Relaxed structures from a DFT study of interstitial H in amorphous In-Zn oxide (In:Zn = 2:1)

They can include metastable forms and reference structures, such as a clean host or a free molecule. Learned potentials proposed many of the starting structures, and made any amorphous part.

A periodic cell (HIn48O96Zn24, charge -1), relaxed in r2SCAN:
169
Lattice="13.0295 0 0 0 13.0295 0 0 0 13.0295" pbc="T T T"
In 7.147 11.339 0.004
In 8.967 6.295 0.15
O 0.275 11.807 0.208
O 0.2 2.335 0.297
O 10.938 5.35 0.319
O 9.358 2.737 0.434
O 0.363 6.748 0.541
O 6.913 6.316 0.636
In 2.221 2.333 0.705
Zn 1.737 5.359 0.722
O 10.156 7.909 0.79
O 3.2 6.705 0.888
O 8.005 9.617 0.855
O 4.314 1.98 0.985
Zn 2.052 11.824 0.979
In 7.923 1.372 1.135
O 5.286 10.24 1.184
In 12.017 10.44 1.238
Zn 4.795 0.072 1.298
In 6.407 8.312 1.302
In 12.613 0.536 1.39
In 1.721 8.34 1.351
In 7 4.462 1.596
In 10.747 3.713 1.654
O 6.778 12.593 1.662
O 1.71 0.613 1.825
In 11.716 6.829 1.796
O 2.372 4.049 1.966
O 8.952 5.053 2.231
O 2.299 10.306 2.246
O 12.796 8.764 2.259
Zn 9.31 8.977 2.357
O 10.242 10.643 2.374
O 11.504 1.936 2.48
O 6.687 2.506 2.454
Zn 4.693 2.89 2.649
O 11.971 4.962 2.848
In 3.882 6.389 2.812
O 12.618 11.815 2.806
O 5.352 4.815 2.887
In 4.338 10.436 3.033
O 4.243 12.559 3.033
O 8.754 0.654 3.073
O 7.857 7.912 3.077
O 5.047 8.124 3.088
O 2.021 7.291 3.308
Zn 2.657 0.484 3.543
O 10.579 7.603 3.487
In 7.702 11.843 3.487
Zn 1.166 11.01 3.772
Zn 2.284 3.862 3.88
O 3.382 2.289 3.975
In 9.019 6.256 3.981
Zn 11.049 11.428 3.973
In 10.394 1.572 4.16
O 6.211 10.489 4.184
In 12.261 8.559 4.333
In 7.263 1.861 4.38
H 8.921 10.885 4.503
O 8.916 3.03 4.584
O 3.554 5.442 4.726
In 6.516 8.391 4.654
O 1.401 12.701 4.789
In 12.127 4.632 4.863
O 3.609 10.711 5.019
In 5.563 4.973 5.085
O 11.173 12.967 5.132
O 7.2 6.264 5.159
In 1.724 6.477 5.201
O 0.893 9.575 5.163
O 6.989 13.005 5.223
O 12.675 6.749 5.347
O 5.824 2.955 5.446
O 1.196 4.376 5.393
O 11.204 9.993 5.495
O 11.503 2.794 5.551
O 10.238 5.481 5.619
Zn 5.296 11.801 5.566
Zn 12.963 0.647 5.692
Zn 4.14 1.938 5.701
Zn 9.303 9.934 6.001
In 2.988 9.217 6.21
O 4.103 0.154 6.34
O 7.86 8.694 6.257
Zn 2.51 12.161 6.269
In 9.597 3.506 6.504
O 4.977 8.361 6.61
O 1.028 1.735 6.856
O 2.338 7.391 6.986
In 12.879 10.276 7.032
In 11.327 6.718 7.124
Zn 10.663 12.676 7.103
O 9.357 1.151 7.2
O 5.481 5.449 7.199
In 1.921 3.569 7.348
O 7.787 4.181 7.262
In 7.617 12.857 7.326
In 7.591 6.245 7.352
Zn 6.472 9.464 7.392
O 1.98 10.626 7.391
O 9.223 11.316 7.377
O 5.947 11.351 7.44
O 12.578 12.348 7.375
O 3.866 2.742 7.519
In 5.959 3.357 7.793
O 12.839 5.407 7.848
O 12.28 8.453 7.869
O 6.316 1.31 8.042
O 9.465 6.876 7.995
In 4.176 6.784 8.056
Zn 4.315 0.781 8.221
O 10.302 3.797 8.403
Zn 1.153 6.641 8.531
O 2.705 5.256 8.611
In 0.625 0.761 8.675
Zn 9.993 1.876 8.876
O 2.58 12.992 8.926
In 12.198 3.846 9.084
O 7.118 9.594 9.22
O 1.185 3.092 9.331
Zn 2.071 11.02 9.287
O 11.895 1.679 9.386
O 7.041 6.477 9.53
In 9.063 10.766 9.472
O 7.656 12.441 9.502
In 5.682 11.336 9.606
O 0.244 10.547 9.759
O 6.085 3.23 9.924
O 4.336 7.722 9.88
In 9.348 6.906 10.045
In 12.258 8.691 10.049
O 10.664 12.146 9.964
O 1.1 7.662 10.108
O 10.116 9.051 10.057
O 4.966 0.267 10.18
In 6.867 1.299 10.251
O 3.626 10.504 10.259
O 8.965 1.941 10.496
In 2.669 4.165 10.467
O 11.432 6.739 10.51
Zn 2.684 8.559 10.63
In 6.369 8.278 10.653
O 0.821 0.32 10.874
In 3.018 0.291 11.031
In 6.688 4.875 10.992
O 11.611 3.782 11.143
In 12.364 11.724 11.266
In 9.493 0.097 11.429
O 8.776 5.148 11.353
In 12.505 1.881 11.466
O 4.462 4.924 11.459
O 6.018 10.551 11.502
O 3.109 2.362 11.644
Zn 9.641 3.433 11.612
O 8.28 7.803 11.649
O 8.852 11.147 11.765
O 1.363 4.809 11.918
In 12.479 5.643 11.894
O 11.671 9.881 12.248
O 7.508 0.472 12.283
Zn 4.262 6.581 12.328
In 9.631 9.308 12.28
Zn 4.838 3.022 12.38
O 5.286 8.15 12.445
In 4.162 10.183 12.426
O 11.294 0.402 12.468
O 2.376 9.137 12.525
O 6.616 3.569 12.745
O 3.573 12.294 12.832

A periodic cell (HIn48O96Zn24, charge -1), relaxed in HSE06:
169
Lattice="13.0295 0 0 0 13.0295 0 0 0 13.0295" pbc="T T T"
In 7.158 11.336 0.006
In 8.965 6.31 0.127
O 0.261 11.82 0.213
O 0.225 2.309 0.27
O 10.915 5.344 0.325
O 9.321 2.762 0.458
O 0.349 6.736 0.556
In 2.225 2.317 0.712
Zn 1.735 5.353 0.72
O 6.96 6.345 0.693
O 10.152 7.903 0.777
O 7.998 9.612 0.845
O 3.209 6.684 0.898
O 4.316 1.981 0.978
Zn 2.041 11.824 0.979
In 7.934 1.359 1.156
O 5.264 10.211 1.196
In 12.022 10.445 1.247
Zn 4.787 0.065 1.284
In 6.41 8.321 1.303
In 12.612 0.547 1.381
In 1.722 8.324 1.355
In 7.015 4.472 1.602
In 10.701 3.732 1.681
O 6.782 12.578 1.659
O 1.702 0.615 1.826
In 11.704 6.828 1.788
O 2.352 4.026 1.958
O 2.3 10.294 2.24
O 8.945 5.04 2.28
O 12.803 8.765 2.255
Zn 9.319 8.98 2.34
O 11.475 1.94 2.449
O 10.254 10.639 2.358
O 6.701 2.509 2.452
Zn 4.705 2.894 2.64
O 11.954 4.966 2.848
In 3.905 6.399 2.812
O 12.614 11.83 2.796
O 5.365 4.819 2.886
In 4.331 10.434 3.038
O 4.226 12.54 3.011
O 8.749 0.656 3.078
O 7.88 7.931 3.104
O 5.076 8.111 3.104
O 2.043 7.283 3.304
Zn 2.66 0.491 3.535
O 10.596 7.59 3.478
In 7.675 11.865 3.502
Zn 1.155 10.999 3.755
Zn 2.304 3.861 3.882
O 3.399 2.286 3.975
In 9.02 6.277 3.988
Zn 11.041 11.438 3.957
In 10.409 1.579 4.15
O 6.203 10.497 4.184
In 12.26 8.551 4.321
In 7.272 1.869 4.378
H 8.916 10.917 4.467
O 8.928 2.999 4.604
O 3.569 5.443 4.708
In 6.541 8.409 4.651
O 1.414 12.686 4.781
In 12.131 4.656 4.855
O 3.618 10.672 5.031
In 5.571 4.981 5.085
O 11.179 12.983 5.122
O 7.204 6.271 5.18
In 1.734 6.47 5.185
O 0.878 9.571 5.152
O 6.987 13.024 5.23
O 12.687 6.752 5.346
O 5.839 2.968 5.432
O 1.206 4.382 5.402
O 11.5 2.828 5.52
O 11.196 9.993 5.459
O 10.241 5.5 5.618
Zn 5.304 11.784 5.589
Zn 12.983 0.615 5.695
Zn 4.176 1.921 5.693
Zn 9.305 9.95 6.005
In 3.007 9.205 6.248
Zn 2.525 12.125 6.243
O 4.101 0.14 6.338
O 7.849 8.73 6.25
In 9.615 3.512 6.496
O 4.965 8.36 6.671
O 1.005 1.731 6.878
O 2.353 7.37 6.958
In 12.877 10.271 6.98
In 11.319 6.727 7.12
Zn 10.656 12.672 7.083
O 9.354 1.135 7.215
O 5.487 5.432 7.203
In 1.937 3.541 7.346
O 7.795 4.157 7.255
In 7.618 12.858 7.335
In 7.595 6.201 7.369
Zn 6.473 9.463 7.417
O 1.967 10.608 7.388
O 9.217 11.316 7.39
O 12.574 12.324 7.372
O 3.877 2.735 7.501
O 5.956 11.357 7.464
In 5.969 3.342 7.787
O 12.219 8.493 7.839
O 12.796 5.433 7.883
O 6.317 1.305 8.042
O 9.458 6.853 8.005
In 4.183 6.765 8.062
Zn 4.312 0.772 8.217
O 10.319 3.773 8.384
Zn 1.173 6.612 8.518
O 2.712 5.239 8.598
In 0.613 0.742 8.679
Zn 9.994 1.872 8.884
O 2.571 12.995 8.942
In 12.2 3.835 9.081
O 1.184 3.115 9.317
O 7.101 9.601 9.253
Zn 2.063 11.025 9.286
O 11.907 1.679 9.389
O 7.036 6.464 9.53
In 9.066 10.779 9.484
O 7.65 12.44 9.508
In 5.683 11.337 9.627
O 0.248 10.547 9.813
O 6.118 3.22 9.912
O 4.339 7.684 9.887
In 9.365 6.922 10.046
O 1.105 7.705 10.039
In 12.26 8.7 10.007
O 10.658 12.149 9.992
O 10.121 9.069 10.052
O 4.963 0.268 10.179
In 6.872 1.289 10.247
O 3.625 10.479 10.25
O 8.965 1.929 10.507
In 2.647 4.175 10.471
O 11.431 6.781 10.558
In 6.367 8.255 10.645
Zn 2.686 8.57 10.613
O 0.813 0.32 10.868
In 3.013 0.31 11.03
In 6.69 4.866 10.971
O 11.615 3.778 11.137
O 8.772 5.157 11.345
In 12.354 11.724 11.282
In 9.492 0.095 11.444
O 4.446 4.927 11.433
In 12.499 1.873 11.461
O 5.997 10.591 11.529
O 3.092 2.37 11.646
Zn 9.63 3.434 11.625
O 8.292 7.809 11.628
O 8.845 11.146 11.767
O 1.349 4.855 11.897
In 12.454 5.636 11.908
O 7.526 0.48 12.302
Zn 4.244 6.593 12.312
In 9.632 9.312 12.275
O 11.641 9.916 12.28
Zn 4.818 3.059 12.388
O 5.315 8.137 12.435
In 4.162 10.178 12.429
O 11.284 0.42 12.47
O 2.411 9.095 12.538
O 6.588 3.641 12.747
O 3.554 12.288 12.815

A periodic cell (HIn48O96Zn24, charge +1), relaxed in r2SCAN:
169
Lattice="13.0295 0 0 0 13.0295 0 0 0 13.0295" pbc="T T T"
In 7.13 11.351 0.054
O 0.295 11.688 0.142
In 8.996 6.261 0.245
O 12.977 2.36 0.33
O 11.042 5.367 0.327
O 9.595 2.69 0.457
O 6.694 6.252 0.533
O 0.411 6.803 0.561
In 2.015 2.442 0.659
Zn 1.774 5.409 0.791
O 10.197 7.987 0.881
O 4.14 2.171 1.022
O 3.288 6.657 0.978
O 8.127 9.753 1.03
In 12.181 10.19 1.035
Zn 2.003 11.718 0.976
Zn 4.174 0.287 1.139
O 5.351 10.258 1.122
In 8.018 1.485 1.154
In 12.46 0.368 1.315
In 6.484 8.338 1.282
In 11.294 3.523 1.401
In 1.803 8.288 1.442
In 6.932 4.46 1.611
O 1.645 0.571 1.732
In 11.739 6.785 1.838
O 6.775 12.54 1.876
O 2.145 4.026 2.038
O 8.837 5.17 2.136
O 12.824 8.739 2.337
O 2.325 10.275 2.275
O 11.647 11.676 2.345
H 5.856 12.565 2.266
O 6.67 2.479 2.467
Zn 9.302 8.977 2.534
O 11.7 1.842 2.585
Zn 4.681 2.881 2.73
O 12.012 4.914 2.846
O 5.319 4.797 2.939
In 3.916 6.424 2.933
O 4.287 12.575 2.874
O 7.801 7.818 3.015
In 4.452 10.4 2.982
O 8.803 0.662 3.057
O 5.067 8.181 3.079
O 2.031 7.278 3.371
Zn 2.593 0.455 3.513
O 10.578 7.614 3.531
In 7.818 11.826 3.618
Zn 2.251 3.839 3.927
O 9.302 10.447 3.939
O 3.33 2.232 3.982
In 9.014 6.192 3.966
In 10.425 1.595 4.147
Zn 1.681 10.754 4.109
Zn 11.057 11.372 4.136
O 6.249 10.513 4.256
In 7.299 1.863 4.388
In 12.301 8.519 4.414
O 8.943 3.043 4.579
In 6.556 8.383 4.649
O 1.369 12.579 4.726
O 3.559 5.45 4.807
In 12.146 4.601 4.871
O 3.59 10.597 4.895
In 5.573 4.963 5.14
O 7.196 6.264 5.154
O 7.052 12.998 5.24
O 11.187 12.98 5.157
In 1.737 6.499 5.299
O 0.989 9.376 5.305
O 5.822 2.934 5.419
O 12.678 6.69 5.373
O 1.217 4.361 5.47
O 11.533 2.773 5.603
O 10.24 5.46 5.61
O 11.341 9.956 5.635
Zn 5.259 11.749 5.606
Zn 12.941 0.631 5.667
Zn 4.16 1.917 5.687
Zn 9.361 9.849 5.944
O 4.102 0.12 6.295
O 7.874 8.653 6.274
In 3.079 9.246 6.342
In 9.602 3.501 6.513
Zn 2.313 12.522 6.527
O 4.996 8.364 6.676
O 1.215 1.55 6.77
O 2.35 7.396 7.102
O 9.377 1.124 7.221
O 7.773 4.202 7.196
In 11.309 6.664 7.154
In 12.938 10.21 7.175
Zn 10.685 12.642 7.157
O 5.492 5.474 7.251
In 7.593 6.272 7.344
O 9.212 11.271 7.317
In 7.645 12.846 7.332
In 1.948 3.523 7.354
Zn 6.505 9.472 7.401
O 2.027 10.702 7.388
O 12.607 12.318 7.406
O 3.9 2.739 7.501
O 5.962 11.359 7.464
In 5.977 3.372 7.8
O 12.826 5.364 7.861
O 6.351 1.32 8.03
O 9.455 6.853 8.031
O 12.396 8.31 7.954
In 4.165 6.762 8.138
Zn 4.37 0.796 8.2
O 10.242 3.8 8.439
Zn 1.113 6.631 8.563
In 0.608 0.786 8.672
O 2.706 5.223 8.702
O 2.581 13.028 8.817
Zn 9.934 1.886 8.896
In 12.156 3.843 9.091
O 7.109 9.586 9.238
O 1.157 3.038 9.284
Zn 2.118 10.918 9.298
O 11.851 1.664 9.354
In 9.047 10.702 9.43
O 7.699 12.457 9.535
O 7.029 6.483 9.6
In 5.718 11.389 9.636
O 0.271 10.407 9.689
O 6.125 3.258 9.915
O 4.232 7.843 9.895
O 10.658 12.071 9.909
In 9.278 6.865 10.093
In 12.202 8.587 10.103
O 10.051 8.984 10.06
O 5.014 0.348 10.19
In 6.891 1.336 10.233
O 3.661 10.883 10.342
O 0.955 7.32 10.361
In 2.653 4.11 10.516
O 8.963 1.911 10.563
O 11.336 6.683 10.557
In 6.339 8.28 10.671
O 0.795 0.279 10.835
In 3.027 0.187 10.932
Zn 2.597 8.083 10.934
In 6.708 4.841 11.066
O 11.651 3.78 11.153
In 12.375 11.67 11.152
In 9.472 0.014 11.398
In 12.452 1.831 11.418
O 8.772 5.128 11.447
O 6.052 10.544 11.512
O 3.045 2.275 11.646
Zn 9.683 3.433 11.65
O 4.492 4.862 11.556
O 8.247 7.766 11.785
O 8.829 11.085 11.755
In 12.585 5.702 11.853
O 1.373 4.632 12.063
O 11.691 9.771 12.105
In 9.604 9.274 12.288
O 11.313 0.288 12.392
Zn 4.808 3.002 12.393
In 4.161 10.151 12.358
O 7.585 0.39 12.457
O 5.272 8.175 12.46
O 2.371 9.096 12.573
Zn 4.662 6.389 12.685
O 6.658 3.424 12.788
O 3.466 12.233 12.78

A periodic cell (HIn48O96Zn24, charge +1), relaxed in HSE06:
169
Lattice="13.0295 0 0 0 13.0295 0 0 0 13.0295" pbc="T T T"
In 7.159 11.347 0.083
O 0.295 11.695 0.145
In 8.982 6.263 0.239
O 12.993 2.367 0.325
O 11.034 5.358 0.332
O 9.6 2.719 0.483
O 6.691 6.289 0.568
O 0.402 6.797 0.57
In 2.024 2.397 0.689
Zn 1.776 5.397 0.758
O 10.179 7.968 0.87
O 4.151 2.151 1.018
O 3.294 6.642 0.977
O 8.127 9.734 1.017
In 12.196 10.2 1.036
Zn 2.007 11.717 0.976
Zn 4.234 0.266 1.124
O 5.34 10.225 1.147
In 8.114 1.461 1.237
In 12.452 0.365 1.311
In 6.483 8.345 1.29
In 11.318 3.524 1.397
In 1.801 8.272 1.435
In 6.934 4.465 1.596
O 1.621 0.561 1.744
In 11.726 6.786 1.824
O 6.761 12.496 1.931
O 2.123 4.007 2.014
O 8.811 5.199 2.138
O 12.82 8.743 2.327
O 2.326 10.257 2.268
O 11.641 11.678 2.329
H 5.844 12.506 2.312
O 6.715 2.481 2.463
Zn 9.297 8.981 2.529
O 11.67 1.832 2.565
Zn 4.713 2.868 2.72
O 12.001 4.92 2.842
O 5.327 4.791 2.923
In 3.929 6.427 2.92
O 4.269 12.541 2.859
O 7.801 7.84 3.039
In 4.445 10.378 2.995
O 8.82 0.645 3.106
O 5.079 8.166 3.104
O 2.045 7.271 3.362
Zn 2.6 0.443 3.506
O 10.587 7.611 3.516
In 7.798 11.823 3.657
Zn 2.268 3.836 3.912
O 9.282 10.458 3.941
O 3.342 2.225 3.965
In 9.008 6.218 3.955
Zn 1.694 10.725 4.105
Zn 11.034 11.389 4.116
In 10.451 1.613 4.169
O 6.235 10.507 4.28
In 7.31 1.864 4.399
In 12.302 8.51 4.4
O 8.952 3.017 4.606
In 6.565 8.391 4.659
O 1.391 12.552 4.729
O 3.567 5.442 4.775
In 12.142 4.632 4.861
O 3.588 10.559 4.906
In 5.578 4.974 5.12
O 7.195 6.268 5.155
O 11.196 12.99 5.155
In 1.746 6.486 5.276
O 0.977 9.365 5.303
O 7.05 13.01 5.252
O 5.827 2.95 5.39
O 12.689 6.692 5.371
O 1.224 4.361 5.467
O 11.521 2.828 5.595
O 10.235 5.493 5.599
O 11.341 9.958 5.591
Zn 5.252 11.728 5.632
Zn 12.969 0.561 5.674
Zn 4.18 1.905 5.668
Zn 9.36 9.851 5.95
O 4.099 0.114 6.294
O 7.858 8.659 6.289
In 3.07 9.232 6.36
In 9.613 3.535 6.51
Zn 2.325 12.494 6.532
O 4.976 8.374 6.717
O 1.203 1.533 6.785
O 2.355 7.37 7.069
In 12.931 10.207 7.128
O 9.369 1.093 7.243
O 7.772 4.203 7.178
O 5.492 5.478 7.23
In 11.303 6.684 7.152
Zn 10.676 12.628 7.15
In 1.953 3.496 7.338
In 7.596 6.258 7.342
O 9.206 11.255 7.34
In 7.644 12.832 7.335
Zn 6.495 9.474 7.432
O 2.014 10.681 7.394
O 12.604 12.297 7.408
O 3.904 2.74 7.47
O 5.964 11.368 7.49
In 5.973 3.381 7.761
O 12.782 5.389 7.893
O 12.32 8.367 7.925
O 6.353 1.331 7.99
O 9.454 6.816 8.042
In 4.164 6.755 8.127
Zn 4.361 0.802 8.19
O 10.248 3.762 8.431
Zn 1.137 6.59 8.559
In 0.603 0.778 8.678
O 2.715 5.205 8.684
O 2.573 0.001 8.835
Zn 9.943 1.863 8.907
In 12.151 3.831 9.086
O 1.154 3.054 9.257
O 7.085 9.606 9.278
Zn 2.105 10.928 9.308
O 11.867 1.662 9.364
In 9.044 10.714 9.457
O 7.681 12.468 9.538
O 7.033 6.478 9.592
O 0.265 10.424 9.733
In 5.714 11.402 9.666
O 6.147 3.278 9.864
O 4.243 7.82 9.88
O 10.646 12.086 9.943
In 6.895 1.36 10.131
In 9.29 6.873 10.095
In 12.203 8.607 10.073
O 10.053 8.994 10.052
O 5.015 0.379 10.179
O 0.967 7.397 10.288
O 3.667 10.879 10.341
In 2.635 4.121 10.508
O 8.94 1.888 10.572
O 11.339 6.724 10.591
In 6.337 8.257 10.654
O 0.793 0.288 10.838
In 3.03 0.205 10.935
Zn 2.602 8.111 10.916
In 6.706 4.84 11.034
O 11.643 3.77 11.143
In 12.366 11.678 11.166
In 9.467 0.006 11.432
In 12.455 1.832 11.423
O 8.763 5.133 11.447
O 4.48 4.88 11.526
O 6.037 10.626 11.558
O 3.013 2.293 11.659
Zn 9.662 3.427 11.66
O 8.824 11.065 11.738
O 8.256 7.76 11.764
In 12.546 5.698 11.864
O 1.351 4.706 12.002
O 11.667 9.796 12.13
In 9.606 9.263 12.278
O 11.316 0.306 12.401
Zn 4.781 3.042 12.402
O 5.294 8.189 12.433
In 4.175 10.158 12.366
O 7.692 0.351 12.592
O 2.405 9.085 12.587
Zn 4.681 6.399 12.687
O 6.624 3.501 12.766
O 3.461 12.244 12.774

A periodic cell (HIn48O96Zn24, charge +1), relaxed in r2SCAN:
169
Lattice="13.0295 0 0 0 13.0295 0 0 0 13.0295" pbc="T T T"
O 0.423 11.779 0.111
O 0.222 2.227 0.24
In 8.956 6.322 0.166
O 10.952 5.428 0.29
O 9.404 2.728 0.383
O 6.783 6.252 0.526
O 0.4 6.765 0.566
Zn 1.761 5.323 0.737
In 2.182 2.23 0.804
O 10.153 8.009 0.842
O 3.265 6.631 0.909
O 8.124 9.787 0.976
In 12.304 10.319 1.021
In 7.93 1.408 1.082
O 4.26 1.94 1.06
O 5.364 10.226 1.103
Zn 2.09 11.85 1.121
In 6.499 8.34 1.238
In 12.46 0.495 1.284
Zn 4.813 0.057 1.368
In 1.786 8.268 1.404
In 10.747 3.755 1.603
In 6.969 4.429 1.557
O 6.759 12.635 1.597
In 11.715 6.87 1.791
O 1.545 0.543 1.982
O 2.32 3.995 1.987
O 8.919 5.084 2.135
O 12.81 8.785 2.295
O 2.301 10.248 2.299
O 11.653 11.792 2.289
O 11.535 2.004 2.429
O 6.681 2.491 2.439
Zn 9.3 9.024 2.494
Zn 4.685 2.882 2.693
O 11.888 5.024 2.849
O 5.354 4.795 2.887
In 3.912 6.383 2.853
O 7.838 7.786 2.942
In 4.425 10.32 2.945
O 8.787 0.655 3.008
O 5.085 8.126 3.038
O 4.208 12.446 3.067
O 2.029 7.256 3.306
In 7.717 11.846 3.366
O 10.571 7.686 3.51
Zn 2.643 0.42 3.617
O 9.267 10.528 3.845
Zn 2.27 3.873 3.892
In 9.062 6.216 3.941
O 3.334 2.255 3.981
In 10.441 1.581 4.099
O 6.294 10.443 4.1
Zn 11.02 11.425 4.056
Zn 1.768 10.75 4.173
In 7.296 1.836 4.345
In 12.304 8.564 4.388
O 8.94 3.025 4.526
In 6.6 8.353 4.579
In 12.161 4.644 4.841
O 3.578 5.467 4.759
O 3.664 10.483 4.94
O 1.534 12.535 4.958
In 5.591 4.986 5.08
O 7.233 6.265 5.125
O 7.044 12.946 5.148
O 11.268 13.01 5.11
In 1.748 6.551 5.247
O 1.007 9.364 5.319
O 5.834 2.951 5.401
O 1.221 4.425 5.404
O 12.681 6.733 5.354
Zn 5.324 11.65 5.387
O 11.525 2.813 5.522
O 10.25 5.487 5.593
O 11.342 10.024 5.569
Zn 0.005 0.588 5.687
Zn 4.074 2.083 5.712
Zn 9.347 9.925 5.841
O 4.254 0.166 6.127
O 7.89 8.703 6.198
In 9.642 3.504 6.447
In 3.144 9.194 6.416
O 5.046 8.3 6.725
Zn 2.493 12.439 6.709
H 4.96 0.282 6.804
O 1.144 1.724 6.771
In 11.329 6.668 7.136
O 2.384 7.347 7.081
In 12.954 10.226 7.131
Zn 10.697 12.65 7.093
O 9.36 1.133 7.161
O 7.835 4.198 7.169
O 5.519 5.429 7.208
In 7.603 6.262 7.317
O 9.211 11.3 7.27
In 7.624 12.847 7.257
In 1.856 3.651 7.364
Zn 6.528 9.483 7.355
O 5.891 11.357 7.373
O 12.629 12.335 7.386
O 3.849 2.83 7.509
O 2.075 10.616 7.471
In 6.055 3.333 7.697
O 12.886 5.35 7.83
O 6.14 1.232 7.867
O 12.384 8.333 7.915
O 9.46 6.87 8
In 4.214 6.719 8.143
O 10.297 3.802 8.373
Zn 1.137 6.663 8.55
In 0.648 0.824 8.63
Zn 4.218 1.212 8.594
O 2.643 0.046 8.657
O 2.715 5.242 8.718
Zn 9.999 1.88 8.821
In 12.171 3.868 9.106
O 7.114 9.641 9.191
O 1.172 3.053 9.334
O 11.898 1.677 9.357
In 9.051 10.743 9.389
Zn 2.067 10.857 9.373
O 7.647 12.495 9.432
O 6.991 6.505 9.543
In 5.688 11.453 9.559
O 0.223 10.433 9.665
O 6.188 3.209 9.805
O 4.226 7.894 9.857
O 10.67 12.1 9.862
O 10.065 9.025 10.041
In 9.272 6.903 10.055
In 12.193 8.611 10.066
O 4.999 0.416 10.258
In 6.94 1.329 10.303
O 0.954 7.41 10.302
O 3.591 11.04 10.412
O 9.021 1.941 10.472
In 2.669 4.104 10.531
O 11.337 6.69 10.512
In 6.334 8.324 10.62
O 0.891 0.241 10.745
Zn 2.604 8.078 10.92
In 6.686 4.817 10.987
In 3.046 0.114 11.086
In 12.398 11.715 11.143
O 11.652 3.783 11.159
In 9.543 0.072 11.355
In 12.597 1.878 11.388
O 8.744 5.148 11.373
O 6.001 10.56 11.434
O 4.517 4.855 11.5
Zn 9.69 3.455 11.58
O 3.096 2.266 11.66
O 8.242 7.832 11.717
O 8.842 11.135 11.686
In 12.531 5.7 11.86
O 1.357 4.755 11.961
O 11.705 9.847 12.125
O 7.579 0.454 12.242
O 11.372 0.343 12.332
In 9.627 9.328 12.266
Zn 4.806 2.914 12.427
O 5.292 8.163 12.426
In 4.146 10.183 12.388
Zn 4.614 6.405 12.594
O 2.385 9.084 12.553
O 6.617 3.425 12.726
In 7.14 11.371 12.968
O 3.6 12.273 12.967
